Relaxed crystal structures

NaLu(SeO4)2 (C2/m), relaxed in HSE06:
{"group": "C2/m", "cell": {"a": 8.811, "b": 5.675, "c": 7.536, "beta": 91.99}, "sites": [["Na", "2a", 0, 0, 0], ["Lu", "2c", 0, 0, 0.5], ["Se", "4i", 0.3498, 0, 0.2633], ["O", "4i", 0.2386, 0, 0.433], ["O", "4i", 0.2598, 0, 0.0755], ["O", "8j", 0.0407, 0.265, 0.7158]]}

NaLuTi2O6 (R3), relaxed in HSE06:
{"group": "R3", "cell": {"a": 5.214, "c": 14.837}, "sites": [["Lu", "3a", 0, 0, 0.357], ["Na", "3a", 0, 0, 0.6312], ["Ti", "3a", 0, 0, 0.1501], ["Ti", "3a", 0, 0, 0.8512], ["O", "9b", 0.3207, 0.0663, 0.2434], ["O", "9b", 0.6736, 0.9687, 0.7604]]}

LiLuTi2O6 (R3), relaxed in HSE06:
{"group": "R3", "cell": {"a": 5.112, "c": 15.055}, "sites": [["Lu", "3a", 0, 0, 0.357], ["Li", "3a", 0, 0, 0.5914], ["Ti", "3a", 0, 0, 0.1544], ["Ti", "3a", 0, 0, 0.8543], ["O", "9b", 0.322, 0.0372, 0.2469], ["O", "9b", 0.6743, 0.9764, 0.7684]]}

LuTiNbO6 (P3), relaxed in r2SCAN:
{"group": "P3", "cell": {"a": 5.151, "c": 4.742}, "sites": [["Lu", "1a", 0, 0, 0], ["Ti", "1b", "1/3", "2/3", 0.5421], ["Nb", "1c", "2/3", "1/3", 0.4708], ["O", "3d", 0.3507, 0.995, 0.2803], ["O", "3d", 0.6417, 0.9987, 0.7308]]}

LuTiNbO6 (P3), relaxed in HSE06:
{"group": "P3", "cell": {"a": 5.138, "c": 4.769}, "sites": [["Lu", "1a", 0, 0, 0], ["Ti", "1b", "1/3", "2/3", 0.5404], ["Nb", "1c", "2/3", "1/3", 0.4725], ["O", "3d", 0.3529, 0.9961, 0.2827], ["O", "3d", 0.6401, 0.9983, 0.7283]]}

LuTiNbO6 (Cm), relaxed in HSE06:
{"group": "Cm", "cell": {"a": 9.876, "b": 3.752, "c": 6.918, "beta": 117.57}, "sites": [["Lu", "2a", 0, 0, 0], ["Ti", "2a", 0.7998, 0, 0.3491], ["Nb", "2a", 0.1589, 0, 0.6012], ["O", "2a", 0.9568, 0, 0.2834], ["O", "2a", 0.0009, 0, 0.6757], ["O", "2a", 0.6361, 0, 0.0841], ["O", "2a", 0.3314, 0, 0.8666], ["O", "2a", 0.2625, 0, 0.3848], ["O", "2a", 0.6838, 0, 0.5494]]}

LuTiNbO6 (R3), relaxed in r2SCAN:
{"group": "R3", "cell": {"a": 5.217, "c": 15.088}, "sites": [["Lu", "3a", 0, 0, 0.357], ["Ti", "3a", 0, 0, 0.1527], ["Nb", "3a", 0, 0, 0.8548], ["O", "9b", 0.3172, 0.0622, 0.247], ["O", "9b", 0.6693, 0.9728, 0.7655]]}

LuTiTaO6 (P3), relaxed in HSE06:
{"group": "P3", "cell": {"a": 5.141, "c": 4.765}, "sites": [["Lu", "1a", 0, 0, 0], ["Ti", "1b", "1/3", "2/3", 0.5153], ["Ta", "1c", "2/3", "1/3", 0.4876], ["O", "3d", 0.3541, 0.9959, 0.2777], ["O", "3d", 0.6401, 0.9973, 0.723]]}

LuTiNbO6 (R3), relaxed in HSE06:
{"group": "R3", "cell": {"a": 5.364, "c": 13.63}, "sites": [["Lu", "3a", 0, 0, 0.29], ["Ti", "3a", 0, 0, 0.5182], ["Nb", "3a", 0, 0, 0.0148], ["O", "9b", 0.1099, 0.3452, 0.0807], ["O", "9b", 0.671, 0.9388, 0.5843]]}

LuTiNbO6 (Imm2), relaxed in HSE06:
{"group": "Imm2", "cell": {"a": 3.566, "b": 5.017, "c": 10.321}, "sites": [["Lu", "2a", 0, 0, 0], ["Ti", "2a", 0, 0, 0.3418], ["Nb", "2a", 0, 0, 0.6723], ["O", "4d", 0, 0.23, 0.4955], ["O", "4d", 0, 0.2634, 0.8203], ["O", "4d", 0, 0.2671, 0.1734]]}

LuTiNbO6 (P1), relaxed in HSE06:
{"group": "P1", "cell": {"a": 4.094, "b": 5.591, "c": 5.802, "alpha": 67.91, "beta": 65.04, "gamma": 78.09}, "sites": [["Lu", "1a", 0, 0, 0], ["Ti", "1a", 0.3644, 0.6323, 0.6438], ["Nb", "1a", 0.1634, 0.3119, 0.3061], ["O", "1a", 0.3507, 0.6152, 0.9753], ["O", "1a", 0.4279, 0.1167, 1.0601], ["O", "1a", 0.1488, 0.3783, 0.6371], ["O", "1a", 0.1202, 0.9429, 0.6037], ["O", "1a", 0.7636, 0.2478, 0.2818], ["O", "1a", 0.783, 0.6648, 0.3699]]}
